Relaxed structures: amorphous SiO2/HfO2 with an oxide layer of 75% Dy and 25% Bi

Each slab has the added oxide between SiO2 below and HfO2 above. Learned potentials melted, quenched and relaxed it. DFT then relaxed only its middle, for up to 12 steps.

A slab (Bi2Dy6Hf24O108Si24), relaxed in r2SCAN:
164
Lattice="10.5 0 0 0 10.5 0 0 0 29" pbc="T T F"
O 4.413 2.258 5.105
O 3.94 5.146 5.155
O 2.058 3.404 5.294
O 4.41 7.723 5.409
O 5.436 10.142 5.496
O 2.868 0.084 5.566
Si 3.628 3.621 5.639
O 1.858 6.798 5.564
O 9.622 7.086 5.613
O 0.536 1.276 5.802
O 7.02 7.79 5.771
Si 4.308 0.776 5.853
Si 3.434 6.524 5.891
O 0.703 9.109 5.983
O 10.113 3.799 6.134
Si 5.616 8.594 6.06
Si 0.883 2.815 6.223
O 7.891 5.193 6.244
Si 0.564 7.515 6.241
Si 1.424 10.497 6.302
Si 8.194 6.815 6.364
Si 8.693 3.921 6.908
O 8.135 2.381 6.955
O 3.928 3.719 7.228
O 4.317 1.161 7.445
O 3.536 6.479 7.501
O 1.507 2.741 7.739
O 5.439 8.671 7.677
O 0.491 7.145 7.837
O 1.609 0.13 7.924
O 8.406 7.182 7.945
O 6.822 0.281 7.973
Si 7.302 1.797 8.239
Si 4.563 2.6 8.182
O 6.127 2.892 8.28
O 8.848 4.271 8.468
Si 1.221 1.483 8.726
Si 3.315 5.645 8.841
Si 6.03 9.64 8.827
Si 9.74 7.282 8.883
O 10.231 1.655 9.211
O 1.959 5.351 9.527
O 4.644 5.4 9.586
O 4.106 2.437 9.704
O 4.777 10.345 9.676
O 7.885 1.851 9.77
O 10.058 8.588 9.783
O 6.916 8.86 9.944
O 2.11 1.099 10.041
Si 8.682 4.808 9.971
O 9.702 6.09 9.982
Si 3.741 0.957 10.333
Si 9.33 2.089 10.495
O 7.291 5.141 10.564
O 9.546 3.702 10.826
Si 10.265 8.531 11.415
Dy 1.059 5.035 11.544
Dy 5.471 5.498 11.534
Si 7.21 8.83 11.551
O 9.74 1.281 11.79
O 3.673 0.795 11.909
O 0.444 7.204 12.047
O 8.75 8.645 11.966
O 1.625 3.202 12.114
O 3.503 8.304 12.106
O 0.77 9.594 12.072
O 6.424 7.533 12.202
O 6.811 10.228 12.259
Dy 1.491 1.227 12.639
O 5.229 3.835 12.71
O 7.424 2.421 13.138
O 2.394 5.992 13.174
Hf 1.998 8.147 13.169
Bi 4.679 9.916 13.397
Bi 8.336 0.661 13.608
Si 5.965 2.88 13.717
O 4.895 6.319 13.819
Si 6.368 7.046 13.858
O 5.051 1.561 14.047
O 7.434 5.928 14.133
O 2.414 10.008 14.097
Si 3.387 6.027 14.469
O 6.429 8.406 14.651
O 1.296 1.714 14.948
O 2.974 7.503 15.137
O 9.653 4.1 15.151
O 6.231 3.299 15.329
O 7.244 0.353 15.481
O 3.281 4.835 15.491
O 4.468 10.225 15.75
Hf 2.628 0.453 15.92
Dy 7.848 4.859 15.971
Hf 5.61 1.374 16.096
Hf 0.268 2.942 16.134
O 9.524 7.65 16.169
Dy 7.706 8.74 16.401
O 3.69 1.988 16.714
O 9.511 1.684 16.838
O 1.285 6.673 17.244
O 6.961 6.749 17.195
Si 10.197 6.906 17.437
Hf 3.013 7.653 17.376
O 2.046 9.773 17.417
Dy 3.456 4.046 17.493
O 9.413 5.448 17.634
O 1.363 3.416 17.795
O 4.226 6.137 17.92
O 6.099 0.994 18.002
O 7.59 3.463 18.032
O 8.5 10.007 18.018
O 4.869 8.68 18.124
Hf 8.322 1.586 18.421
Hf 5.914 6.892 18.787
O 9.85 7.735 18.819
Hf 8.737 4.586 19.327
O 2.484 7.97 19.278
O 9.704 2.761 19.406
Hf 5.503 10.145 19.356
Hf 1.855 9.718 19.457
O 3.1 4.114 19.651
O 6.827 8.497 19.683
Hf 8.786 9.11 19.75
O 3.556 0.187 19.924
Hf 1.285 3.556 19.857
O 7.068 5.621 19.925
O 0.107 5.148 20.04
O 10.487 10.367 19.991
O 7.319 0.443 20.059
O 1.753 1.905 21.621
O 5.254 1.903 21.619
O 8.755 1.903 21.619
O 1.753 7.156 21.629
O 5.253 7.154 21.624
O 8.758 7.153 21.627
O 1.756 4.63 21.821
O 5.254 4.629 21.82
O 8.757 4.628 21.819
O 1.756 9.878 21.818
O 5.256 9.877 21.816
O 8.759 9.876 21.819
Hf 0.007 0.493 22.106
Hf 3.506 0.493 22.104
Hf 7.008 0.491 22.103
Hf 0.006 5.744 22.113
Hf 3.505 5.744 22.112
Hf 7.006 5.742 22.11
Hf 1.755 3.156 23.207
Hf 5.255 3.154 23.205
Hf 8.756 3.154 23.205
Hf 1.756 8.409 23.211
Hf 5.256 8.407 23.208
Hf 8.758 8.406 23.21
O 0.003 1.86 23.578
O 3.508 1.862 23.575
O 7.005 1.862 23.573
O 0.006 4.301 23.635
O 3.504 4.302 23.635
O 7.005 4.302 23.633
O 0.004 7.111 23.587
O 3.511 7.113 23.584
O 7.003 7.114 23.578
O 0.008 9.553 23.634
O 3.505 9.555 23.631
O 7.007 9.554 23.63

A slab (Bi2Dy6Hf24O108Si24), relaxed in r2SCAN:
164
Lattice="10.5 0 0 0 10.5 0 0 0 30" pbc="T T F"
O 0.461 9.756 5.487
O 0.655 1.933 5.592
O 9.621 7.134 5.682
O 3.019 0.403 5.92
O 9.746 4.379 5.986
Si 1.363 0.512 6.096
Si 9.87 8.713 6.18
O 8.379 9.39 6.17
Si 10.28 2.947 6.577
Si 9.252 5.818 6.63
O 5.738 10.232 6.599
O 7.651 5.815 7.035
O 3.642 8.702 7.038
Si 4.124 10.233 6.977
O 8.962 2.128 7.115
O 4.944 6.432 7.113
Si 7.14 9.61 7.227
O 2.16 6.698 7.576
O 0.056 8.493 7.633
O 1.25 0.537 7.713
Si 3.674 7.267 7.748
Si 6.43 6.566 7.828
O 0.745 3.134 7.892
O 6.796 8.162 7.891
O 10.139 5.967 7.986
Si 0.728 7.141 8.229
O 7.773 0.113 8.341
O 4.055 0.388 8.47
Si 8.644 1.46 8.567
Si 0.999 1.764 8.749
O 6.143 5.999 9.349
O 3.961 7.389 9.343
O 10.047 1.357 9.399
O 7.554 2.3 9.492
O 2.287 2.007 9.681
O 0.62 7.51 9.83
Si 3.61 1.038 9.855
O 4.94 1.863 10.23
Si 5.271 6.972 10.308
Si 6.505 1.848 10.651
O 6.112 8.295 10.742
O 3.13 10.439 10.899
Si 10.079 7.592 11.105
O 8.807 8.702 11.088
O 6.973 0.344 11.175
O 9.361 6.148 11.176
O 5.101 5.848 11.493
Si 7.264 9.221 11.475
O 9.392 3.438 11.613
O 6.335 3.055 11.819
Si 5.964 4.66 12.248
Si 9.035 4.903 12.17
O 0.548 7.797 12.411
Si 3.059 10.327 12.535
O 7.454 5.185 12.57
O 3.086 8.681 12.717
Bi 0.615 3.126 12.969
O 4.322 0.616 13.102
O 6.982 8.991 13.053
O 1.697 0.393 13.217
O 2.592 6.138 13.166
Si 1.944 7.672 13.274
O 4.859 4.362 13.433
O 10.05 4.983 13.472
O 7.956 0.655 14.01
Si 3.44 5.049 14.041
Dy 5.782 1.823 14.055
O 2.568 3.784 14.488
Si 7.235 9.722 14.485
O 10.192 2.349 14.696
O 1.66 8.107 14.822
O 7.603 2.895 14.879
O 6.572 6.301 14.976
Si 8.756 1.614 15.167
Bi 8.659 6.474 15.216
O 6.014 10.377 15.328
Dy 1.235 10.481 15.322
O 3.918 5.843 15.397
O 8.116 8.731 15.387
O 9.63 0.2 15.747
O 5.251 2.518 16.023
Si 5.389 6.361 16.04
O 1.769 1.705 16.555
O 4.938 7.764 16.637
Dy 3.309 3.232 16.71
O 8.706 4.771 16.747
O 8.574 2.001 16.821
Hf 6.998 3.329 16.85
Dy 2.753 7.805 16.771
Dy 0.006 3.133 16.977
O 3.145 9.891 16.991
O 5.706 5.129 17.099
O 1.632 4.649 17.191
O 9.06 7.323 17.166
Hf 9.09 9.344 17.256
O 0.655 9.432 17.427
Dy 5.336 0.082 17.531
O 7.24 9.608 18.1
O 6.446 1.991 18.311
Hf 1.91 0.364 18.446
O 3.616 1.54 18.487
O 0.291 1.582 18.584
Hf 8.926 5.833 18.64
O 3.769 4.209 18.726
O 0.438 6.745 18.691
O 3.473 6.753 18.69
O 7.052 6.836 18.791
O 7.407 4.315 19.016
O 10.228 4.221 19.086
Hf 1.897 5.313 19.078
Hf 5.484 5.413 19.197
O 9.163 9.092 19.503
O 5.167 9.229 19.575
Hf 7.098 8.479 19.807
O 1.997 9.212 19.779
Hf 6.98 2.605 20.163
Hf 3.721 2.695 20.2
Hf 0.231 8.031 20.195
Hf 3.661 8.081 20.243
Hf 0.235 2.632 20.257
O 1.937 3.871 20.439
O 1.947 1.379 20.598
O 5.42 3.975 20.556
O 9.066 6.702 20.585
O 5.379 1.455 20.722
O 8.851 1.856 20.66
O 1.942 6.75 20.747
O 5.311 6.813 20.678
O 0.162 2.7 22.326
O 3.659 2.701 22.323
O 7.16 2.702 22.324
O 0.164 7.953 22.32
O 3.662 7.952 22.322
O 7.164 7.953 22.321
O 0.161 0.173 22.52
O 3.661 0.174 22.517
O 7.163 0.176 22.518
O 0.158 5.425 22.52
O 3.662 5.425 22.519
O 7.159 5.425 22.518
Hf 1.911 1.288 22.808
Hf 5.412 1.289 22.806
Hf 8.913 1.29 22.809
Hf 1.91 6.538 22.804
Hf 5.411 6.54 22.805
Hf 8.909 6.538 22.806
Hf 0.16 3.952 23.91
Hf 3.66 3.952 23.908
Hf 7.158 3.952 23.908
Hf 0.161 9.2 23.907
Hf 3.661 9.203 23.906
Hf 7.162 9.203 23.906
O 1.911 2.657 24.281
O 5.41 2.656 24.278
O 8.912 2.658 24.281
O 1.91 5.098 24.331
O 5.41 5.098 24.333
O 8.907 5.098 24.334
O 1.91 7.907 24.275
O 5.413 7.908 24.276
O 8.911 7.907 24.277
O 1.912 10.348 24.334
O 5.41 10.348 24.33
O 8.91 10.349 24.335

A slab (Bi2Dy6Hf24O108Si24), relaxed in r2SCAN:
164
Lattice="10.5 0 0 0 10.5 0 0 0 29" pbc="T T F"
O 3.448 8.718 5.025
O 0.634 7.739 5.18
O 6.03 9.548 5.155
O 8.596 8.468 5.514
O 4.009 0.845 5.622
Si 4.506 9.771 5.737
O 7.993 0.663 5.787
Si 2.166 7.961 5.751
O 9.42 3.087 5.905
Si 7.485 9.611 5.928
O 9.349 5.873 5.997
O 2.666 6.396 5.977
O 3.148 3.468 6.089
Si 9.773 7.464 6.07
O 10.472 0.589 6.171
Si 9.185 1.55 6.465
Si 3.411 1.947 6.684
Si 9.834 4.478 6.71
Si 2.521 4.906 6.685
O 0.948 4.583 6.859
O 1.863 9.152 6.866
Si 1.078 0.036 7.227
O 2.069 1.305 7.342
O 4.611 9.432 7.334
O 7.209 9.273 7.491
O 10.144 7.732 7.646
O 4.399 2.02 7.982
O 3.348 5.159 8.043
O 8.902 1.745 8.065
O 9.188 4.302 8.199
Si 5.838 8.989 8.289
O 0.243 10.16 8.567
O 5.655 7.423 8.677
Si 10.387 8.632 8.989
Si 8.766 3.024 9.068
Si 3.925 1.892 9.51
Si 3.424 4.81 9.601
O 7.329 3.182 9.683
O 1.085 7.826 9.736
O 5.738 9.762 9.715
O 3.295 0.414 9.837
O 3.174 3.238 9.939
O 4.966 5.172 10.038
Si 5.788 6.647 10.138
O 9.21 8.817 10.121
O 9.922 2.991 10.245
O 2.173 5.507 10.329
O 7.394 6.371 10.391
O 5.14 1.623 10.633
Si 4.665 10.473 10.685
Si 1.135 6.636 10.825
O 10.155 0.569 11.143
O 10.083 6.108 11.113
O 5.096 7.325 11.397
Si 9.4 9.678 11.507
Si 9.93 2.094 11.564
Dy 6.491 3.332 11.598
Si 8.48 6.12 11.589
O 4.357 9.925 12.139
O 8.409 2.122 12.215
O 1.806 7.128 12.219
O 7.941 10.067 12.174
O 7.974 4.809 12.386
O 10.399 9.036 12.564
O 0.457 2.6 12.695
O 8.406 7.196 12.834
Si 7.722 0.886 13.087
O 5.277 4.482 13.072
Dy 3.847 7.338 13.141
O 6.185 1.518 13.184
O 2.998 2.856 13.304
Bi 0.085 7.332 13.668
Dy 4.003 0.62 13.904
Si 1.501 2.392 13.909
Si 4.009 4.063 13.969
O 1.752 0.849 14.345
O 3.207 5.381 14.393
Dy 7.195 6.075 14.359
O 8.242 0.917 14.588
O 5.429 7.277 14.611
O 3.374 9.063 14.659
O 4.544 3.103 15.235
O 1.101 3.382 15.151
Dy 6.584 1.997 15.415
O 0.35 8.625 15.378
O 5.479 0.071 15.536
O 7.301 4.184 15.531
O 9.531 5.913 15.754
O 7.444 7.908 15.979
Hf 2.018 9.773 16.023
Hf 5.451 8.65 16.06
Hf 0.126 4.424 16.531
O 3.025 0.927 16.623
Bi 9.372 7.806 16.92
Dy 3.374 3.918 17.005
Si 7.558 4.105 17.115
O 9.048 3.37 17.306
O 3.66 9.002 17.263
O 1.605 5.374 17.362
O 4.592 5.555 17.507
O 6.596 2.836 17.557
O 1.021 9.364 17.787
O 7.284 5.469 17.918
O 6.098 9.629 17.905
O 1.018 2.724 18.016
Hf 4.298 0.324 18.054
O 4.156 2.357 18.568
O 9.818 5.767 18.606
Hf 9.683 2.424 19.2
O 8.133 0.97 19.262
O 2.829 7.166 19.33
Hf 1.236 5.762 19.392
Hf 4.474 5.934 19.367
O 8.197 7.919 19.351
O 2.915 0.273 19.502
O 2.879 4.413 19.484
Hf 1.898 8.961 19.452
Hf 7.183 9.615 19.54
Hf 2.215 2.34 19.592
Hf 6.418 2.505 19.555
Hf 8.102 5.907 19.655
O 8.167 3.702 19.764
O 5.646 0.619 19.996
O 0.428 1.034 20.015
O 5.623 7.475 20.026
O 0.388 3.935 20.108
O 5.587 4.267 20.069
O 0.467 7.645 20.072
O 1.668 5.883 21.65
O 1.666 2.395 21.655
O 6.916 2.385 21.656
O 6.917 5.887 21.653
O 1.668 9.386 21.654
O 6.918 9.381 21.655
O 4.391 2.384 21.849
O 9.639 2.389 21.846
O 4.393 5.884 21.846
O 9.642 5.887 21.843
O 4.392 9.383 21.846
O 9.644 9.39 21.849
Hf 0.256 0.64 22.139
Hf 5.507 0.634 22.139
Hf 0.259 4.138 22.136
Hf 5.507 4.136 22.139
Hf 0.259 7.636 22.134
Hf 5.511 7.634 22.139
Hf 2.922 2.386 23.237
Hf 8.173 2.386 23.239
Hf 2.923 5.884 23.235
Hf 8.176 5.885 23.236
Hf 2.924 9.383 23.236
Hf 8.174 9.384 23.238
O 1.63 0.642 23.608
O 6.879 0.635 23.609
O 1.631 4.142 23.612
O 6.882 4.139 23.609
O 1.632 7.635 23.606
O 6.882 7.636 23.613
O 4.07 0.633 23.662
O 9.32 0.637 23.664
O 4.072 4.135 23.663
O 9.323 4.137 23.662
O 4.072 7.634 23.663
O 9.324 7.635 23.659

A slab (Bi2Dy6Hf24O108Si24), relaxed in r2SCAN:
164
Lattice="10.5 0 0 0 10.5 0 0 0 29" pbc="T T F"
O 6.463 9.793 5.114
O 0.962 0.732 5.168
O 8.982 10.395 5.175
O 3.79 0.089 5.396
O 9.45 2.54 5.416
O 8.366 7.775 5.352
O 7.145 3.904 5.495
O 9.337 5.275 5.725
Si 7.912 9.303 5.693
Si 9.97 1.032 5.775
O 4.889 5.607 5.798
O 4.597 8.189 5.843
Si 2.286 0.317 6.032
O 4.737 3.018 6.038
Si 5.062 9.721 5.952
Si 8.681 3.822 6.063
Si 5.747 4.28 6.23
Si 9.066 6.73 6.407
Si 4.341 6.861 6.703
O 0.046 7.358 6.737
O 1.889 9.407 6.744
O 2.49 1.681 6.905
O 2.732 6.909 7.049
Si 3.699 2.698 7.228
Si 1.471 7.931 7.301
O 7.829 9.237 7.327
O 9.979 0.842 7.391
O 5.452 10.163 7.491
O 8.748 3.639 7.683
O 8.011 6.479 7.667
O 3.157 4.156 7.768
O 6.177 4.528 7.781
O 5.326 6.929 8.013
O 4.516 2.015 8.447
O 0.675 4.201 8.407
Si 6.609 5.971 8.387
Si 6.807 9.943 8.382
O 7.618 0.812 8.756
Si 9.25 0.974 8.847
O 1.381 8.004 8.929
Si 9.691 3.839 8.992
Si 2.117 3.915 9.026
O 9.652 2.337 9.617
O 2.34 2.408 9.656
O 6.353 9.236 9.767
O 9.767 10.259 9.752
Si 3.871 1.847 9.932
O 6.632 5.942 9.98
O 9.414 4.957 10.089
O 3.757 8.431 10.079
O 2.341 4.926 10.26
Si 2.171 8.326 10.299
O 4.218 0.355 10.393
Si 4.921 9.421 10.656
O 1.438 9.56 11.046
O 4.384 2.789 11.133
O 9.659 8.085 11.082
Si 10.302 9.592 11.123
Si 6.008 5.553 11.407
O 1.973 7.086 11.381
Si 2.833 5.672 11.603
O 4.426 5.873 11.588
Dy 10.249 6.025 11.682
O 6.419 4.065 11.841
O 5.477 9.1 12.092
Dy 7.645 8.883 12.225
Si 5.384 2.925 12.422
O 6.838 6.538 12.41
O 9.67 10.306 12.431
O 6.166 1.524 12.718
O 2.079 5.135 12.916
O 9.004 4.851 13.099
O 8.865 7.413 13.44
Si 7.962 6.008 13.51
O 4.67 3.535 13.708
O 7.485 10.054 14.064
Si 6.53 0.899 14.209
Dy 9.597 0.637 14.599
O 7.662 1.913 14.814
O 2.384 2.001 14.831
Dy 2.922 4.042 14.759
O 2.651 9.425 14.759
O 7.331 5.758 14.972
O 5.195 0.676 15.064
Dy 1.899 7.582 15.325
Dy 8.459 3.831 15.505
Hf 3.22 0.52 15.632
O 10.231 2.489 15.585
O 3.417 6.073 15.594
O 10.442 6.368 15.716
Bi 8.757 7.856 15.695
O 10.375 9.341 15.665
Bi 5.148 6.059 16.981
O 1.645 0.636 17.221
O 6.98 3.738 17.163
O 4.19 3.828 17.231
O 1.513 4.25 17.294
O 6.841 8.014 17.328
O 1.508 7.757 17.438
O 4.166 8.084 17.381
O 4.232 0.695 17.511
O 6.769 0.692 17.536
O 9.54 0.701 17.473
O 9.48 4.269 17.461
Hf 0.286 2.48 17.57
Hf 0.284 5.926 17.801
O 9.515 7.744 17.77
Hf 0.285 9.54 17.823
Hf 5.636 2.403 17.867
Hf 5.64 9.514 17.943
Hf 2.927 4.2 18.868
Hf 2.868 0.738 19.046
Hf 8.204 0.738 19.037
Hf 8.087 4.218 18.999
O 7.019 5.896 19.04
Hf 2.926 7.724 18.988
O 1.768 2.449 19.076
O 4.228 5.958 19.144
Hf 7.979 7.617 19.081
O 1.765 5.955 19.195
O 1.775 9.51 19.238
O 6.977 2.483 19.387
O 9.562 2.474 19.352
O 7.01 9.459 19.422
O 4.293 2.476 19.465
O 9.54 5.896 19.47
O 4.303 9.489 19.509
O 9.579 9.605 19.48
O 3.158 0.728 21.127
O 8.411 0.733 21.113
O 3.159 4.217 21.134
O 8.411 4.229 21.113
O 3.161 7.715 21.127
O 8.414 7.727 21.111
O 0.436 0.729 21.323
O 5.682 0.729 21.311
O 0.437 4.227 21.326
O 5.684 4.227 21.317
O 0.439 7.73 21.318
O 5.685 7.725 21.307
Hf 4.564 2.477 21.613
Hf 9.821 2.479 21.605
Hf 4.566 5.975 21.612
Hf 9.822 5.979 21.601
Hf 4.568 9.475 21.604
Hf 9.823 9.479 21.602
Hf 1.904 0.725 22.714
Hf 7.152 0.73 22.696
Hf 1.902 4.224 22.718
Hf 7.156 4.23 22.698
Hf 1.904 7.724 22.712
Hf 7.155 7.729 22.693
O 0.752 2.476 23.142
O 3.195 2.47 23.091
O 6.003 2.479 23.132
O 8.443 2.483 23.07
O 0.751 5.979 23.138
O 3.194 5.974 23.086
O 6.004 5.982 23.132
O 8.443 5.983 23.065
O 0.753 9.477 23.14
O 3.195 9.471 23.075
O 6.004 9.479 23.126
O 8.443 9.48 23.063

A slab (Bi2Dy6Hf24O108Si24), relaxed in r2SCAN:
164
Lattice="10.5 0 0 0 10.5 0 0 0 29" pbc="T T F"
O 3.967 4.629 5.04
O 3.258 1.998 5.276
O 1.226 3.705 5.332
O 4.621 7.228 5.373
Si 2.859 3.557 5.635
O 6.643 5.344 5.703
Si 5.016 5.669 5.787
O 6.356 9.007 6.038
O 9.648 1.973 6.104
O 9.304 4.615 6.083
O 8.404 7.239 6.141
O 3.869 9.921 6.092
Si 10.417 3.417 6.314
Si 4.815 8.59 6.307
O 8.76 9.915 6.265
Si 3.644 0.997 6.522
Si 8.084 5.656 6.468
Si 7.81 8.662 6.67
Si 8.967 0.831 7.053
O 5.014 1.647 7.111
O 2.965 3.715 7.247
O 4.716 5.544 7.365
O 7.546 1.38 7.611
O 2.458 1.23 7.665
O 0.539 3.223 7.833
O 4.599 8.04 7.837
O 2.336 6.853 8.021
O 8.011 5.58 8.097
Si 2.073 2.758 8.199
O 9.85 0.458 8.347
Si 6.07 1.26 8.258
Si 3.93 6.607 8.263
O 7.625 8.585 8.303
O 5.637 10.237 8.626
O 10.43 6.488 8.821
O 0.984 8.976 8.912
Si 1.249 7.351 9.127
Si 9.05 5.833 9.294
O 5.912 2.377 9.414
Si 6.566 9.107 9.417
Si 0.141 10.189 9.535
O 2.162 2.934 9.803
O 4.027 6.315 9.844
O 9.367 4.369 9.877
O 5.984 7.738 10.017
O 1.347 0.53 10.307
O 6.396 4.971 10.262
O 8.319 6.684 10.437
Si 6.188 3.405 10.62
O 1.723 6.914 10.635
O 7.19 9.876 10.703
Si 6.721 6.517 10.799
O 9.719 9.792 10.778
Si 1.335 2.047 10.888
O 10.291 2.441 11.157
Si 9.119 3.56 11.216
Si 3.297 6.862 11.221
O 7.62 2.847 11.289
O 4.919 3.304 11.629
Si 8.418 9.69 11.781
O 3.426 8.32 11.88
O 2.052 1.971 12.328
O 3.809 5.697 12.278
O 6.487 6.664 12.344
O 9.167 4.328 12.621
O 8.598 8.283 12.579
Dy 2.439 10.118 12.66
Si 4.733 4.416 12.835
O 8.304 0.286 12.961
O 6.227 4.419 13.5
Dy 7.973 5.891 13.693
Dy 7.898 2.464 13.836
Bi 1.183 3.444 13.794
O 3.999 0.16 13.939
O 3.692 3.954 14.035
O 0.839 10.049 14.055
O 10.079 2.13 14.317
Dy 9.629 8.785 14.371
Bi 5.878 9.858 14.407
O 6.285 1.376 14.74
O 10.205 6.686 14.819
O 2.003 2.304 15.315
O 8.372 4.077 15.403
O 7.817 7.412 15.442
Dy 4.183 1.857 15.517
Hf 0.457 0.908 15.735
Hf 3.93 5.349 15.718
O 2.025 5.978 15.667
O 5.309 6.782 15.738
O 5.169 3.818 16.057
Si 0.521 6.301 16.15
O 9.405 10.105 16.074
O 5.25 9.904 16.426
Si 6.738 6.873 16.483
O 1.94 10.325 16.561
O 10.45 5.147 17.14
Hf 8.819 3.901 17.268
O 10.124 2.189 17.387
O 7.032 5.515 17.368
O 0.396 7.528 17.353
O 4.04 2.224 17.695
O 3.73 5.111 17.679
O 3.538 7.721 17.835
O 6.854 7.926 17.789
O 7.134 2.843 17.901
Dy 8.988 9.044 17.93
Hf 1.876 8.988 17.98
Hf 5.318 3.829 18.056
Hf 5.051 9.109 18.243
O 0.356 9.998 18.805
O 8.498 0.256 18.974
O 3.287 10.008 18.954
O 5.635 0.213 19.243
O 8.83 5.216 19.168
Hf 10.422 1.394 19.288
Hf 3.663 1.368 19.417
Hf 7.131 1.536 19.447
Hf 0.159 6.227 19.374
Hf 3.495 6.322 19.362
Hf 7.152 6.421 19.417
O 1.79 5.22 19.522
O 5.43 5.307 19.525
O 1.796 2.118 19.761
O 1.747 7.734 19.802
O 8.849 7.713 19.783
O 8.899 2.585 19.932
O 5.289 2.661 19.894
O 5.344 7.817 19.871
O 0.081 1.338 21.51
O 3.586 1.339 21.515
O 7.083 1.341 21.513
O 0.084 6.588 21.511
O 3.585 6.589 21.514
O 7.079 6.59 21.515
O 0.085 3.864 21.706
O 3.587 3.866 21.706
O 7.08 3.867 21.708
O 0.083 9.116 21.706
O 3.586 9.116 21.707
O 7.082 9.117 21.705
Hf 1.836 2.75 21.994
Hf 5.333 2.749 21.998
Hf 8.832 2.75 21.995
Hf 1.834 8.001 21.992
Hf 5.334 7.999 21.996
Hf 8.833 8.001 21.995
Hf 0.085 0.088 23.095
Hf 3.586 0.085 23.098
Hf 7.084 0.086 23.097
Hf 0.085 5.336 23.094
Hf 3.586 5.335 23.097
Hf 7.083 5.335 23.099
O 1.83 1.381 23.468
O 5.337 1.38 23.473
O 8.836 1.38 23.47
O 1.837 4.188 23.521
O 5.332 4.185 23.529
O 8.833 4.186 23.521
O 1.831 6.63 23.464
O 5.334 6.628 23.471
O 8.835 6.627 23.465
O 1.836 9.44 23.519
O 5.335 9.437 23.524
O 8.833 9.438 23.521

A slab (Bi2Dy6Hf24O108Si24), relaxed in r2SCAN:
164
Lattice="10.5 0 0 0 10.5 0 0 0 30" pbc="T T F"
O 2.502 4.258 5.476
O 5.231 5.897 5.699
O 10.445 3.09 5.895
Si 3.899 4.96 6.126
O 7.493 2.953 6.32
O 7.966 6.501 6.355
Si 1.437 3.488 6.49
O 4.702 3.563 6.454
Si 9.06 3.06 6.835
Si 6.396 6.218 6.843
O 0.376 6.528 6.868
O 3.147 6.063 7.099
O 2.119 2.193 7.154
Si 6.14 3.351 7.203
Si 9.309 6.097 7.238
O 9.16 4.525 7.48
O 5.918 7.503 7.698
O 1.319 4.409 7.849
O 6.425 4.864 7.78
Si 1.668 5.991 7.789
O 9.197 1.808 7.869
O 5.834 2.175 8.272
O 5.696 10.062 8.437
O 3.481 0.656 8.518
Si 2.323 1.757 8.706
O 9.209 6.753 8.687
Si 5.029 0.92 8.937
Si 6.169 8.598 8.858
O 7.749 8.847 9.049
O 0.892 1.212 9.228
O 1.892 6.64 9.269
Si 9.854 1.72 9.351
O 3.062 2.922 9.626
Si 8.775 7.836 9.834
O 9.935 3.152 10.123
O 5.306 8.08 10.132
O 10.308 8.235 10.2
O 9.276 0.605 10.378
O 4.992 1.349 10.499
Si 0.857 6.996 10.476
Si 4.275 2.818 10.715
O 5.394 3.994 10.729
O 0.034 5.649 10.839
O 8.007 4.616 10.934
Si 9.596 4.366 11.144
O 8.051 7.537 11.309
O 1.8 7.546 11.639
Si 6.719 4.01 11.725
Si 5.005 8.425 11.673
O 1.05 10.165 11.657
Si 10.002 0.199 11.801
O 3.655 9.334 11.874
O 3.609 2.735 12.163
O 6.316 9.283 12.201
O 6.954 2.545 12.322
Si 2.05 9.018 12.277
O 9.057 9.569 12.483
O 4.884 7.158 12.641
Si 7.794 8.574 12.599
O 9.841 4.073 12.738
O 9.965 1.397 12.861
O 6.471 5.064 12.963
Bi 4.96 0.681 13.472
Si 3.357 3.524 13.56
O 1.773 3.584 13.637
O 3.902 5.02 13.552
Si 5.251 5.899 13.609
O 1.833 8.938 13.838
Si 0.394 4.34 13.987
Bi 8.396 2.205 14.072
O 7.681 8.254 14.179
O 0.468 5.846 14.408
O 6.735 0.72 14.598
O 4.172 2.573 14.597
O 5.521 6.372 15.12
O 4.083 10.224 15.109
O 10.333 3.302 15.189
Dy 0.457 9.78 15.258
O 9.154 0.618 15.416
Hf 7.656 9.863 15.811
O 1.372 1.112 15.88
Dy 3.847 7.922 15.952
Dy 3.523 1.447 16.397
Si 0.682 2.506 16.352
Dy 7.41 6.758 16.385
O 9.207 8.56 16.414
Dy 0.518 6.616 16.465
O 1.824 8.629 16.452
O 6.005 8.772 16.472
O 2.09 3.271 16.586
O 9.104 5.415 16.596
O 2.591 6.035 16.645
O 10.342 2.529 17.747
O 7.561 10.458 17.88
Hf 2.649 4.588 18.019
O 3.998 0.149 18.123
O 4.174 2.864 18.186
O 7.234 5.397 18.21
O 4.471 5.458 18.232
O 4.111 8.048 18.225
O 7.444 2.876 18.315
Hf 9.12 4.247 18.292
O 0.606 5.083 18.26
O 0.339 10.463 18.257
O 7.48 7.945 18.373
O 0.321 7.767 18.477
Hf 5.756 9.324 18.521
Dy 2.151 9.237 18.591
Hf 9.26 9.221 18.636
Hf 5.795 4.083 18.856
Hf 7.541 1.449 19.783
Hf 0.446 1.465 19.755
Hf 3.873 1.48 19.813
O 5.81 0.338 19.872
O 2.457 5.517 19.872
O 9.212 5.517 19.896
Hf 0.612 6.453 19.924
Hf 4.107 6.728 19.861
Hf 7.503 6.661 19.927
O 9.139 0.252 20.028
O 2.156 2.801 20.049
O 2.208 0.347 20.077
O 9.308 2.815 20.205
O 5.795 5.509 20.341
O 2.271 7.934 20.337
O 5.748 8.116 20.255
O 9.143 8.065 20.347
O 5.71 2.775 20.359
O 0.486 1.654 21.953
O 3.983 1.654 21.954
O 7.485 1.657 21.953
O 0.487 6.905 21.955
O 3.985 6.905 21.956
O 7.488 6.906 21.956
O 3.99 4.181 22.15
O 7.491 4.183 22.147
O 0.49 9.43 22.149
O 3.989 9.43 22.15
O 7.49 9.432 22.147
O 0.492 4.182 22.15
Hf 2.24 3.066 22.439
Hf 5.74 3.067 22.437
Hf 9.24 3.068 22.437
Hf 2.239 8.317 22.441
Hf 5.739 8.318 22.439
Hf 9.239 8.318 22.44
Hf 0.49 0.403 23.537
Hf 3.99 0.403 23.538
Hf 7.491 0.404 23.536
Hf 0.492 5.653 23.54
Hf 3.992 5.651 23.54
Hf 7.492 5.652 23.539
O 2.236 1.696 23.912
O 5.737 1.697 23.909
O 9.237 1.697 23.909
O 2.237 6.946 23.915
O 5.738 6.947 23.911
O 9.24 6.947 23.913
O 2.243 4.504 23.965
O 5.743 4.506 23.963
O 9.241 4.506 23.963
O 2.241 9.755 23.964
O 5.742 9.756 23.962
O 9.24 9.756 23.963
